Relaxed structures from a DFT study of these cases:
- a 2-atom In cluster on Cu(100)
- a single In adatom on Cu(100)
- a 3-atom In cluster on Cu(100)
- a 4-atom In cluster on Cu(100)

They can include metastable forms and reference structures, such as a clean host or a free molecule. Learned potentials proposed many of the starting structures, and made any amorphous part.

A slab (Cu80In), relaxed in r2SCAN+rVV10 with the first 32 atoms held:
81
Lattice="10.0709 0 0 0 10.0709 0 0 0 25.6" pbc="T T F"
Cu 0 0 2
Cu 2.518 0 2
Cu 5.035 0 2
Cu 7.553 0 2
Cu 0 2.518 2
Cu 2.518 2.518 2
Cu 5.035 2.518 2
Cu 7.553 2.518 2
Cu 0 5.035 2
Cu 2.518 5.035 2
Cu 5.035 5.035 2
Cu 7.553 5.035 2
Cu 0 7.553 2
Cu 2.518 7.553 2
Cu 5.035 7.553 2
Cu 7.553 7.553 2
Cu 1.259 1.259 3.78
Cu 3.777 1.259 3.78
Cu 6.294 1.259 3.78
Cu 8.812 1.259 3.78
Cu 1.259 3.777 3.78
Cu 3.777 3.777 3.78
Cu 6.294 3.777 3.78
Cu 8.812 3.777 3.78
Cu 1.259 6.294 3.78
Cu 3.777 6.294 3.78
Cu 6.294 6.294 3.78
Cu 8.812 6.294 3.78
Cu 1.259 8.812 3.78
Cu 3.777 8.812 3.78
Cu 6.294 8.812 3.78
Cu 8.812 8.812 3.78
Cu 5.034 0.002 5.563
Cu 7.555 0.002 5.563
Cu 0.003 2.52 5.564
Cu 2.515 2.521 5.564
Cu 5.037 2.516 5.567
Cu 7.552 2.516 5.567
Cu 0.003 5.033 5.564
Cu 2.515 5.033 5.564
Cu 5.037 5.037 5.567
Cu 7.552 5.037 5.567
Cu 2.52 7.555 5.566
Cu 5.034 7.552 5.563
Cu 7.555 7.552 5.563
Cu 10.069 7.555 5.567
Cu 2.52 10.069 5.566
Cu 10.069 10.069 5.567
Cu 3.773 1.262 7.348
Cu 8.815 1.262 7.349
Cu 3.773 6.291 7.349
Cu 8.815 6.292 7.349
Cu 6.295 8.812 7.339
Cu 1.259 1.255 7.356
Cu 6.295 1.252 7.358
Cu 1.259 3.777 7.355
Cu 3.78 3.777 7.356
Cu 6.295 3.777 7.355
Cu 8.809 3.777 7.356
Cu 1.259 6.298 7.356
Cu 6.295 6.301 7.358
Cu 1.259 8.812 7.354
Cu 3.783 8.812 7.357
Cu 8.805 8.812 7.358
Cu 5.013 0.022 9.1
Cu 7.575 0.022 9.102
Cu 0 2.518 9.078
Cu 2.518 2.518 9.078
Cu 5.037 2.518 9.085
Cu 7.552 2.518 9.085
Cu 0 5.035 9.078
Cu 2.518 5.035 9.078
Cu 5.037 5.035 9.085
Cu 7.552 5.035 9.085
Cu 5.013 7.531 9.101
Cu 7.575 7.532 9.103
Cu 0.001 7.555 9.084
Cu 2.518 7.555 9.085
Cu 0.001 10.069 9.084
Cu 2.518 10.069 9.085
In 6.287 8.812 11.05

A slab (Cu80In), relaxed in RPBE with the first 32 atoms held:
81
Lattice="10.3891 0 0 0 10.3891 0 0 0 26.409" pbc="T T F"
Cu 0 0 2.063
Cu 2.598 0 2.063
Cu 5.194 0 2.063
Cu 7.792 0 2.063
Cu 0 2.598 2.063
Cu 2.598 2.598 2.063
Cu 5.194 2.598 2.063
Cu 7.792 2.598 2.063
Cu 0 5.194 2.063
Cu 2.598 5.194 2.063
Cu 5.194 5.194 2.063
Cu 7.792 5.194 2.063
Cu 0 7.792 2.063
Cu 2.598 7.792 2.063
Cu 5.194 7.792 2.063
Cu 7.792 7.792 2.063
Cu 1.299 1.299 3.9
Cu 3.896 1.299 3.9
Cu 6.493 1.299 3.9
Cu 9.091 1.299 3.9
Cu 1.299 3.896 3.9
Cu 3.896 3.896 3.9
Cu 6.493 3.896 3.9
Cu 9.091 3.896 3.9
Cu 1.299 6.493 3.9
Cu 3.896 6.493 3.9
Cu 6.493 6.493 3.9
Cu 9.091 6.493 3.9
Cu 1.299 9.091 3.9
Cu 3.896 9.091 3.9
Cu 6.493 9.091 3.9
Cu 9.091 9.091 3.9
Cu 5.193 0.002 5.736
Cu 7.794 0.002 5.735
Cu 0.003 2.6 5.735
Cu 2.595 2.6 5.735
Cu 5.197 2.595 5.739
Cu 7.79 2.595 5.739
Cu 0.003 5.192 5.735
Cu 2.595 5.192 5.736
Cu 5.196 5.197 5.739
Cu 7.79 5.197 5.739
Cu 2.6 7.794 5.739
Cu 5.193 7.79 5.736
Cu 7.794 7.79 5.735
Cu 10.387 7.794 5.739
Cu 2.6 10.387 5.739
Cu 10.387 10.387 5.739
Cu 1.298 1.295 7.58
Cu 3.895 1.3 7.576
Cu 6.493 1.29 7.583
Cu 9.092 1.3 7.575
Cu 1.299 3.896 7.58
Cu 3.9 3.896 7.581
Cu 6.493 3.896 7.579
Cu 9.087 3.896 7.581
Cu 1.299 6.497 7.58
Cu 3.895 6.492 7.576
Cu 6.493 6.501 7.582
Cu 9.092 6.492 7.575
Cu 1.298 9.091 7.578
Cu 3.904 9.091 7.583
Cu 6.493 9.091 7.56
Cu 9.083 9.091 7.582
Cu 0 2.598 9.349
Cu 2.597 2.598 9.349
Cu 0 5.194 9.349
Cu 2.597 5.194 9.349
Cu 5.183 0.012 9.382
Cu 7.805 0.013 9.38
Cu 5.196 2.597 9.354
Cu 7.79 2.597 9.354
Cu 5.196 5.197 9.355
Cu 7.79 5.196 9.355
Cu 2.598 7.794 9.354
Cu 5.182 7.779 9.381
Cu 7.806 7.778 9.379
Cu 10.388 7.794 9.354
Cu 2.598 10.388 9.354
Cu 10.388 10.388 9.355
In 6.5 9.084 11.466

A slab (Cu80In), relaxed in PBEsol with the first 32 atoms held:
81
Lattice="10.08 0 0 0 10.08 0 0 0 25.623" pbc="T T F"
Cu 0 0 2.002
Cu 2.52 0 2.002
Cu 5.04 0 2.002
Cu 7.56 0 2.002
Cu 0 2.52 2.002
Cu 2.52 2.52 2.002
Cu 5.04 2.52 2.002
Cu 7.56 2.52 2.002
Cu 0 5.04 2.002
Cu 2.52 5.04 2.002
Cu 5.04 5.04 2.002
Cu 7.56 5.04 2.002
Cu 0 7.56 2.002
Cu 2.52 7.56 2.002
Cu 5.04 7.56 2.002
Cu 7.56 7.56 2.002
Cu 1.26 1.26 3.783
Cu 3.78 1.26 3.783
Cu 6.3 1.26 3.783
Cu 8.82 1.26 3.783
Cu 1.26 3.78 3.783
Cu 3.78 3.78 3.783
Cu 6.3 3.78 3.783
Cu 8.82 3.78 3.783
Cu 1.26 6.3 3.783
Cu 3.78 6.3 3.783
Cu 6.3 6.3 3.783
Cu 8.82 6.3 3.783
Cu 1.26 8.82 3.783
Cu 3.78 8.82 3.783
Cu 6.3 8.82 3.783
Cu 8.82 8.82 3.783
Cu 5.038 0.002 5.566
Cu 7.562 0.002 5.566
Cu 0.003 2.523 5.567
Cu 2.517 2.523 5.567
Cu 5.042 2.518 5.57
Cu 7.558 2.518 5.57
Cu 0.003 5.037 5.567
Cu 2.517 5.037 5.567
Cu 5.042 5.042 5.57
Cu 7.558 5.042 5.57
Cu 2.522 7.562 5.569
Cu 5.038 7.558 5.566
Cu 7.562 7.558 5.566
Cu 10.078 7.562 5.57
Cu 2.522 10.078 5.569
Cu 10.078 10.078 5.57
Cu 6.3 8.82 7.343
Cu 1.26 1.256 7.36
Cu 3.777 1.263 7.352
Cu 6.3 1.253 7.361
Cu 8.823 1.263 7.352
Cu 1.26 3.78 7.359
Cu 3.784 3.78 7.36
Cu 6.3 3.78 7.358
Cu 8.817 3.78 7.36
Cu 1.26 6.304 7.36
Cu 3.777 6.297 7.352
Cu 6.3 6.307 7.361
Cu 8.823 6.297 7.353
Cu 1.26 8.82 7.358
Cu 3.786 8.82 7.361
Cu 8.813 8.82 7.362
Cu 5.018 0.022 9.101
Cu 7.582 0.022 9.103
Cu 0 2.52 9.078
Cu 2.52 2.52 9.078
Cu 5.042 2.521 9.085
Cu 7.559 2.521 9.085
Cu 0 5.04 9.078
Cu 2.52 5.04 9.078
Cu 5.042 5.039 9.085
Cu 7.558 5.04 9.085
Cu 5.017 7.538 9.101
Cu 7.582 7.538 9.103
Cu 0.001 7.562 9.085
Cu 2.52 7.562 9.086
Cu 0.001 10.078 9.085
Cu 2.52 10.078 9.086
In 6.292 8.82 11.052

A slab (Cu80In2), relaxed in r2SCAN+rVV10 with the first 32 atoms held:
82
Lattice="10.0709 0 0 0 10.0709 0 0 0 25.6" pbc="T T F"
Cu 0 0 2
Cu 2.518 0 2
Cu 5.035 0 2
Cu 7.553 0 2
Cu 0 2.518 2
Cu 2.518 2.518 2
Cu 5.035 2.518 2
Cu 7.553 2.518 2
Cu 0 5.035 2
Cu 2.518 5.035 2
Cu 5.035 5.035 2
Cu 7.553 5.035 2
Cu 0 7.553 2
Cu 2.518 7.553 2
Cu 5.035 7.553 2
Cu 7.553 7.553 2
Cu 1.259 1.259 3.78
Cu 3.777 1.259 3.78
Cu 6.294 1.259 3.78
Cu 8.812 1.259 3.78
Cu 1.259 3.777 3.78
Cu 3.777 3.777 3.78
Cu 6.294 3.777 3.78
Cu 8.812 3.777 3.78
Cu 1.259 6.294 3.78
Cu 3.777 6.294 3.78
Cu 6.294 6.294 3.78
Cu 8.812 6.294 3.78
Cu 1.259 8.812 3.78
Cu 3.777 8.812 3.78
Cu 6.294 8.812 3.78
Cu 8.812 8.812 3.78
Cu 2.518 0 5.567
Cu 5.033 0.005 5.565
Cu 7.553 0 5.568
Cu 2.523 2.515 5.565
Cu 5.031 2.513 5.562
Cu 7.557 2.517 5.565
Cu 10.07 2.519 5.569
Cu 0.001 5.032 5.565
Cu 2.518 5.035 5.568
Cu 5.034 5.039 5.565
Cu 7.553 5.035 5.561
Cu 0.005 7.558 5.562
Cu 2.513 7.556 5.565
Cu 5.037 7.552 5.568
Cu 7.55 7.554 5.564
Cu 0.003 10.066 5.565
Cu 8.814 1.253 7.348
Cu 1.265 3.775 7.349
Cu 6.289 3.771 7.329
Cu 3.77 6.297 7.348
Cu 8.818 6.3 7.329
Cu 6.292 8.819 7.348
Cu 1.258 1.261 7.36
Cu 3.779 1.261 7.358
Cu 6.296 1.264 7.36
Cu 3.781 3.777 7.36
Cu 8.811 3.778 7.357
Cu 1.254 6.293 7.361
Cu 6.296 6.293 7.355
Cu 1.257 8.81 7.358
Cu 3.778 8.81 7.36
Cu 8.812 8.807 7.36
Cu -0.001 0 9.086
Cu 2.518 0 9.081
Cu 5.038 0.001 9.087
Cu 0.002 2.515 9.084
Cu 2.519 2.519 9.088
Cu 5.022 2.504 9.118
Cu 7.573 2.493 9.098
Cu 0.024 5.015 9.1
Cu 2.519 5.034 9.094
Cu 7.553 5.035 9.076
Cu 5.011 5.058 9.096
Cu 0.013 7.567 9.118
Cu 2.517 7.551 9.087
Cu 5.034 7.555 9.085
Cu 7.531 7.577 9.096
Cu 7.555 10.069 9.093
In 6.299 3.798 11.079
In 8.791 6.29 11.079

A slab (Cu80In2), relaxed in RPBE with the first 32 atoms held:
82
Lattice="10.3891 0 0 0 10.3891 0 0 0 26.409" pbc="T T F"
Cu 0 0 2.063
Cu 2.598 0 2.063
Cu 5.194 0 2.063
Cu 7.792 0 2.063
Cu 0 2.598 2.063
Cu 2.598 2.598 2.063
Cu 5.194 2.598 2.063
Cu 7.792 2.598 2.063
Cu 0 5.194 2.063
Cu 2.598 5.194 2.063
Cu 5.194 5.194 2.063
Cu 7.792 5.194 2.063
Cu 0 7.792 2.063
Cu 2.598 7.792 2.063
Cu 5.194 7.792 2.063
Cu 7.792 7.792 2.063
Cu 1.299 1.299 3.9
Cu 3.896 1.299 3.9
Cu 6.493 1.299 3.9
Cu 9.091 1.299 3.9
Cu 1.299 3.896 3.9
Cu 3.896 3.896 3.9
Cu 6.493 3.896 3.9
Cu 9.091 3.896 3.9
Cu 1.299 6.493 3.9
Cu 3.896 6.493 3.9
Cu 6.493 6.493 3.9
Cu 9.091 6.493 3.9
Cu 1.299 9.091 3.9
Cu 3.896 9.091 3.9
Cu 6.493 9.091 3.9
Cu 9.091 9.091 3.9
Cu 2.598 0 5.738
Cu 5.193 0.005 5.738
Cu 7.792 0 5.74
Cu 2.603 2.595 5.737
Cu 5.19 2.593 5.734
Cu 7.795 2.597 5.737
Cu 10.387 2.6 5.74
Cu 0 5.192 5.737
Cu 2.598 5.195 5.741
Cu 5.194 5.198 5.738
Cu 7.792 5.195 5.734
Cu 0.005 7.796 5.734
Cu 2.592 7.794 5.737
Cu 5.197 7.789 5.741
Cu 7.789 7.792 5.737
Cu 0.002 10.384 5.737
Cu 1.297 1.301 7.582
Cu 3.899 1.301 7.582
Cu 6.495 1.306 7.586
Cu 9.091 1.296 7.574
Cu 1.302 3.896 7.574
Cu 3.902 3.897 7.586
Cu 6.49 3.893 7.555
Cu 9.086 3.901 7.584
Cu 1.292 6.492 7.585
Cu 3.892 6.494 7.575
Cu 6.498 6.489 7.585
Cu 9.094 6.497 7.554
Cu 1.297 9.088 7.582
Cu 3.899 9.088 7.584
Cu 6.493 9.094 7.575
Cu 9.089 9.084 7.585
Cu 0 0 9.353
Cu 2.598 0 9.35
Cu 5.195 0 9.354
Cu 7.792 0.001 9.359
Cu 0.001 2.597 9.353
Cu 2.598 2.598 9.354
Cu 5.185 2.588 9.393
Cu 7.807 2.582 9.378
Cu 0.016 5.179 9.377
Cu 2.595 5.195 9.36
Cu 5.177 5.21 9.378
Cu 7.792 5.195 9.375
Cu 0.01 7.803 9.391
Cu 2.597 7.791 9.355
Cu 5.197 7.79 9.357
Cu 7.778 7.809 9.377
In 6.492 3.903 11.475
In 9.091 6.492 11.474

A slab (Cu80In2), relaxed in PBEsol with the first 32 atoms held:
82
Lattice="10.08 0 0 0 10.08 0 0 0 25.623" pbc="T T F"
Cu 0 0 2.002
Cu 2.52 0 2.002
Cu 5.04 0 2.002
Cu 7.56 0 2.002
Cu 0 2.52 2.002
Cu 2.52 2.52 2.002
Cu 5.04 2.52 2.002
Cu 7.56 2.52 2.002
Cu 0 5.04 2.002
Cu 2.52 5.04 2.002
Cu 5.04 5.04 2.002
Cu 7.56 5.04 2.002
Cu 0 7.56 2.002
Cu 2.52 7.56 2.002
Cu 5.04 7.56 2.002
Cu 7.56 7.56 2.002
Cu 1.26 1.26 3.783
Cu 3.78 1.26 3.783
Cu 6.3 1.26 3.783
Cu 8.82 1.26 3.783
Cu 1.26 3.78 3.783
Cu 3.78 3.78 3.783
Cu 6.3 3.78 3.783
Cu 8.82 3.78 3.783
Cu 1.26 6.3 3.783
Cu 3.78 6.3 3.783
Cu 6.3 6.3 3.783
Cu 8.82 6.3 3.783
Cu 1.26 8.82 3.783
Cu 3.78 8.82 3.783
Cu 6.3 8.82 3.783
Cu 8.82 8.82 3.783
Cu 2.52 0 5.571
Cu 5.037 0.005 5.568
Cu 7.56 0 5.571
Cu 2.525 2.518 5.568
Cu 5.036 2.515 5.565
Cu 7.563 2.519 5.568
Cu 10.079 2.522 5.572
Cu 0.001 5.037 5.568
Cu 2.52 5.04 5.571
Cu 5.039 5.043 5.568
Cu 7.56 5.04 5.564
Cu 0.005 7.564 5.565
Cu 2.515 7.563 5.568
Cu 5.041 7.559 5.571
Cu 7.557 7.561 5.568
Cu 0.003 10.075 5.568
Cu 6.295 3.774 7.333
Cu 8.826 6.306 7.333
Cu 1.259 1.262 7.363
Cu 3.782 1.262 7.362
Cu 6.301 1.265 7.364
Cu 8.822 1.254 7.352
Cu 1.266 3.778 7.353
Cu 3.785 3.781 7.363
Cu 8.819 3.782 7.361
Cu 1.255 6.299 7.365
Cu 3.773 6.302 7.352
Cu 6.302 6.299 7.359
Cu 1.258 8.818 7.362
Cu 3.782 8.818 7.364
Cu 6.298 8.827 7.351
Cu 8.82 8.815 7.363
Cu -0.001 0 9.087
Cu 2.521 0 9.082
Cu 5.043 0.001 9.087
Cu 0.002 2.518 9.085
Cu 2.521 2.521 9.088
Cu 5.027 2.507 9.119
Cu 7.58 2.495 9.098
Cu 0.024 5.019 9.1
Cu 2.521 5.039 9.094
Cu 7.56 5.04 9.076
Cu 5.016 5.062 9.096
Cu 0.013 7.574 9.119
Cu 2.519 7.558 9.088
Cu 5.038 7.562 9.086
Cu 7.538 7.584 9.096
Cu 7.561 10.078 9.093
In 6.304 3.801 11.081
In 8.799 6.296 11.082

A slab (Cu80In3), relaxed in r2SCAN+rVV10 with the first 32 atoms held:
83
Lattice="10.0709 0 0 0 10.0709 0 0 0 25.6" pbc="T T F"
Cu 0 0 2
Cu 2.518 0 2
Cu 5.035 0 2
Cu 7.553 0 2
Cu 0 2.518 2
Cu 2.518 2.518 2
Cu 5.035 2.518 2
Cu 7.553 2.518 2
Cu 0 5.035 2
Cu 2.518 5.035 2
Cu 5.035 5.035 2
Cu 7.553 5.035 2
Cu 0 7.553 2
Cu 2.518 7.553 2
Cu 5.035 7.553 2
Cu 7.553 7.553 2
Cu 1.259 1.259 3.78
Cu 3.777 1.259 3.78
Cu 6.294 1.259 3.78
Cu 8.812 1.259 3.78
Cu 1.259 3.777 3.78
Cu 3.777 3.777 3.78
Cu 6.294 3.777 3.78
Cu 8.812 3.777 3.78
Cu 1.259 6.294 3.78
Cu 3.777 6.294 3.78
Cu 6.294 6.294 3.78
Cu 8.812 6.294 3.78
Cu 1.259 8.812 3.78
Cu 3.777 8.812 3.78
Cu 6.294 8.812 3.78
Cu 8.812 8.812 3.78
Cu 2.522 0.002 5.567
Cu 5.032 0.002 5.567
Cu 0.006 2.523 5.564
Cu 2.515 2.523 5.567
Cu 5.039 2.523 5.568
Cu 7.547 2.523 5.564
Cu 0.004 5.032 5.569
Cu 2.519 5.038 5.571
Cu 5.035 5.038 5.571
Cu 7.549 5.032 5.569
Cu 2.525 7.548 5.564
Cu 5.029 7.548 5.564
Cu 7.556 7.55 5.567
Cu 10.069 7.55 5.567
Cu 0 10.069 5.564
Cu 7.553 10.069 5.564
Cu 3.777 1.264 7.347
Cu 8.812 1.27 7.32
Cu 8.812 6.283 7.346
Cu 1.269 8.805 7.328
Cu 6.284 8.805 7.328
Cu 1.26 1.261 7.356
Cu 6.293 1.261 7.356
Cu 1.256 3.777 7.361
Cu 3.777 3.778 7.367
Cu 6.298 3.777 7.361
Cu 8.812 3.772 7.367
Cu 1.261 6.3 7.365
Cu 3.777 6.301 7.366
Cu 6.293 6.299 7.365
Cu 3.777 8.81 7.367
Cu 8.812 8.806 7.356
Cu 0.009 0 9.067
Cu 2.537 0.019 9.104
Cu 5.016 0.019 9.104
Cu 7.545 0 9.067
Cu 0.011 2.53 9.122
Cu 2.517 2.519 9.091
Cu 5.036 2.519 9.091
Cu 7.542 2.53 9.122
Cu 0 5.033 9.098
Cu 2.516 5.037 9.094
Cu 5.037 5.038 9.094
Cu 7.554 5.033 9.098
Cu 2.528 7.545 9.132
Cu 5.026 7.545 9.132
Cu 7.568 7.529 9.099
Cu 10.057 7.529 9.099
In 8.812 1.201 11.104
In 1.232 8.834 11.104
In 6.321 8.833 11.104

A slab (Cu80In3), relaxed in r2SCAN+rVV10 with the first 32 atoms held:
83
Lattice="10.0709 0 0 0 10.0709 0 0 0 25.6" pbc="T T F"
Cu 0 0 2
Cu 2.518 0 2
Cu 5.035 0 2
Cu 7.553 0 2
Cu 0 2.518 2
Cu 2.518 2.518 2
Cu 5.035 2.518 2
Cu 7.553 2.518 2
Cu 0 5.035 2
Cu 2.518 5.035 2
Cu 5.035 5.035 2
Cu 7.553 5.035 2
Cu 0 7.553 2
Cu 2.518 7.553 2
Cu 5.035 7.553 2
Cu 7.553 7.553 2
Cu 1.259 1.259 3.78
Cu 3.777 1.259 3.78
Cu 6.294 1.259 3.78
Cu 8.812 1.259 3.78
Cu 1.259 3.777 3.78
Cu 3.777 3.777 3.78
Cu 6.294 3.777 3.78
Cu 8.812 3.777 3.78
Cu 1.259 6.294 3.78
Cu 3.777 6.294 3.78
Cu 6.294 6.294 3.78
Cu 8.812 6.294 3.78
Cu 1.259 8.812 3.78
Cu 3.777 8.812 3.78
Cu 6.294 8.812 3.78
Cu 8.812 8.812 3.78
Cu 7.554 0.001 5.569
Cu 10.069 0.005 5.567
Cu 2.518 2.526 5.562
Cu 5.038 2.525 5.563
Cu 7.549 2.522 5.566
Cu 10.067 2.518 5.57
Cu 2.522 5.03 5.566
Cu 5.037 5.028 5.566
Cu 7.553 5.035 5.573
Cu 10.066 5.043 5.569
Cu 7.56 7.548 5.567
Cu 10.067 7.549 5.564
Cu 2.518 7.553 5.569
Cu 5.037 7.55 5.565
Cu 2.515 10.07 5.564
Cu 5.04 10.069 5.562
Cu 1.26 1.268 7.343
Cu 3.786 1.264 7.327
Cu 1.243 8.806 7.338
Cu 3.786 8.809 7.343
Cu 6.302 8.807 7.342
Cu 6.287 1.26 7.355
Cu 8.801 1.257 7.355
Cu 1.254 3.786 7.351
Cu 3.777 3.77 7.366
Cu 6.291 3.769 7.369
Cu 8.81 3.777 7.363
Cu 1.265 6.297 7.354
Cu 3.781 6.291 7.353
Cu 6.289 6.29 7.355
Cu 8.816 6.306 7.369
Cu 8.818 8.813 7.361
Cu 2.526 0.002 9.041
Cu 7.523 0.021 9.11
Cu 10.069 0.049 9.114
Cu 2.495 2.541 9.097
Cu 5.042 2.516 9.139
Cu 7.552 2.516 9.097
Cu 10.067 2.527 9.089
Cu 0 5.039 9.093
Cu 2.517 5.039 9.091
Cu 5.034 5.03 9.094
Cu 7.554 5.034 9.091
Cu 0.024 7.526 9.145
Cu 2.548 7.538 9.099
Cu 5.037 7.55 9.095
Cu 7.521 7.529 9.102
Cu 5.06 10.045 9.1
In 3.734 1.211 11.09
In 8.598 8.788 11.114
In 1.536 8.89 11.159

A slab (Cu80In3), relaxed in RPBE with the first 32 atoms held:
83
Lattice="10.3891 0 0 0 10.3891 0 0 0 26.409" pbc="T T F"
Cu 0 0 2.063
Cu 2.598 0 2.063
Cu 5.194 0 2.063
Cu 7.792 0 2.063
Cu 0 2.598 2.063
Cu 2.598 2.598 2.063
Cu 5.194 2.598 2.063
Cu 7.792 2.598 2.063
Cu 0 5.194 2.063
Cu 2.598 5.194 2.063
Cu 5.194 5.194 2.063
Cu 7.792 5.194 2.063
Cu 0 7.792 2.063
Cu 2.598 7.792 2.063
Cu 5.194 7.792 2.063
Cu 7.792 7.792 2.063
Cu 1.299 1.299 3.9
Cu 3.896 1.299 3.9
Cu 6.493 1.299 3.9
Cu 9.091 1.299 3.9
Cu 1.299 3.896 3.9
Cu 3.896 3.896 3.9
Cu 6.493 3.896 3.9
Cu 9.091 3.896 3.9
Cu 1.299 6.493 3.9
Cu 3.896 6.493 3.9
Cu 6.493 6.493 3.9
Cu 9.091 6.493 3.9
Cu 1.299 9.091 3.9
Cu 3.896 9.091 3.9
Cu 6.493 9.091 3.9
Cu 9.091 9.091 3.9
Cu 2.6 0.002 5.739
Cu 5.192 0.002 5.739
Cu 7.793 -0.001 5.735
Cu 10.388 -0.001 5.735
Cu 0.005 2.6 5.736
Cu 2.593 2.601 5.739
Cu 5.199 2.601 5.739
Cu 7.787 2.6 5.736
Cu 0.004 5.191 5.739
Cu 2.598 5.197 5.74
Cu 5.194 5.197 5.74
Cu 7.788 5.191 5.739
Cu 2.604 7.787 5.736
Cu 5.188 7.787 5.736
Cu 7.795 7.791 5.74
Cu 10.386 7.791 5.74
Cu 9.091 1.304 7.549
Cu 1.296 1.297 7.583
Cu 3.896 1.302 7.572
Cu 6.496 1.297 7.583
Cu 1.296 3.896 7.582
Cu 3.896 3.896 7.587
Cu 6.496 3.896 7.583
Cu 9.091 3.89 7.59
Cu 1.3 6.5 7.587
Cu 3.896 6.498 7.584
Cu 6.493 6.5 7.587
Cu 9.091 6.486 7.572
Cu 1.305 9.087 7.553
Cu 3.896 9.089 7.59
Cu 6.487 9.087 7.553
Cu 9.091 9.091 7.586
Cu 2.612 0.014 9.378
Cu 5.18 0.014 9.378
Cu 0.01 2.608 9.391
Cu 2.597 2.598 9.356
Cu 5.195 2.598 9.356
Cu 7.782 2.608 9.391
Cu 0.001 5.194 9.363
Cu 2.596 5.197 9.358
Cu 5.196 5.197 9.358
Cu 7.792 5.194 9.363
Cu 2.607 7.783 9.396
Cu 5.185 7.783 9.396
Cu 7.802 7.775 9.375
Cu 10.38 7.775 9.375
Cu 0.009 10.387 9.366
Cu 7.783 10.387 9.365
In 9.091 1.277 11.481
In 1.3 9.086 11.49
In 6.493 9.086 11.49

A slab (Cu80In3), relaxed in PBEsol with the first 32 atoms held:
83
Lattice="10.08 0 0 0 10.08 0 0 0 25.623" pbc="T T F"
Cu 0 0 2.002
Cu 2.52 0 2.002
Cu 5.04 0 2.002
Cu 7.56 0 2.002
Cu 0 2.52 2.002
Cu 2.52 2.52 2.002
Cu 5.04 2.52 2.002
Cu 7.56 2.52 2.002
Cu 0 5.04 2.002
Cu 2.52 5.04 2.002
Cu 5.04 5.04 2.002
Cu 7.56 5.04 2.002
Cu 0 7.56 2.002
Cu 2.52 7.56 2.002
Cu 5.04 7.56 2.002
Cu 7.56 7.56 2.002
Cu 1.26 1.26 3.783
Cu 3.78 1.26 3.783
Cu 6.3 1.26 3.783
Cu 8.82 1.26 3.783
Cu 1.26 3.78 3.783
Cu 3.78 3.78 3.783
Cu 6.3 3.78 3.783
Cu 8.82 3.78 3.783
Cu 1.26 6.3 3.783
Cu 3.78 6.3 3.783
Cu 6.3 6.3 3.783
Cu 8.82 6.3 3.783
Cu 1.26 8.82 3.783
Cu 3.78 8.82 3.783
Cu 6.3 8.82 3.783
Cu 8.82 8.82 3.783
Cu 2.524 0.002 5.57
Cu 5.036 0.002 5.571
Cu 0.006 2.525 5.567
Cu 2.517 2.525 5.571
Cu 5.043 2.525 5.571
Cu 7.554 2.525 5.567
Cu 0.004 5.036 5.572
Cu 2.521 5.043 5.574
Cu 5.039 5.043 5.574
Cu 7.556 5.036 5.572
Cu 2.527 7.555 5.567
Cu 5.033 7.555 5.567
Cu 7.562 7.557 5.57
Cu 10.078 7.557 5.57
Cu 0 10.079 5.566
Cu 7.56 10.079 5.566
Cu 8.82 1.271 7.323
Cu 8.82 6.288 7.35
Cu 1.27 8.813 7.331
Cu 6.29 8.813 7.331
Cu 1.261 1.262 7.359
Cu 3.78 1.265 7.35
Cu 6.299 1.262 7.359
Cu 1.257 3.781 7.365
Cu 3.78 3.782 7.371
Cu 6.303 3.781 7.365
Cu 8.82 3.775 7.371
Cu 1.262 6.305 7.368
Cu 3.78 6.307 7.369
Cu 6.298 6.305 7.368
Cu 3.78 8.818 7.371
Cu 8.82 8.814 7.359
Cu 0.009 0 9.068
Cu 2.539 0.019 9.104
Cu 5.021 0.019 9.104
Cu 7.551 0 9.068
Cu 0.011 2.533 9.122
Cu 2.52 2.521 9.091
Cu 5.04 2.521 9.091
Cu 7.549 2.533 9.122
Cu 0 5.038 9.099
Cu 2.518 5.042 9.094
Cu 5.042 5.042 9.094
Cu 7.56 5.038 9.099
Cu 7.574 7.536 9.1
Cu 10.066 7.536 9.1
Cu 2.53 7.552 9.133
Cu 5.031 7.552 9.132
In 8.82 1.202 11.106
In 1.233 8.842 11.106
In 6.327 8.841 11.106
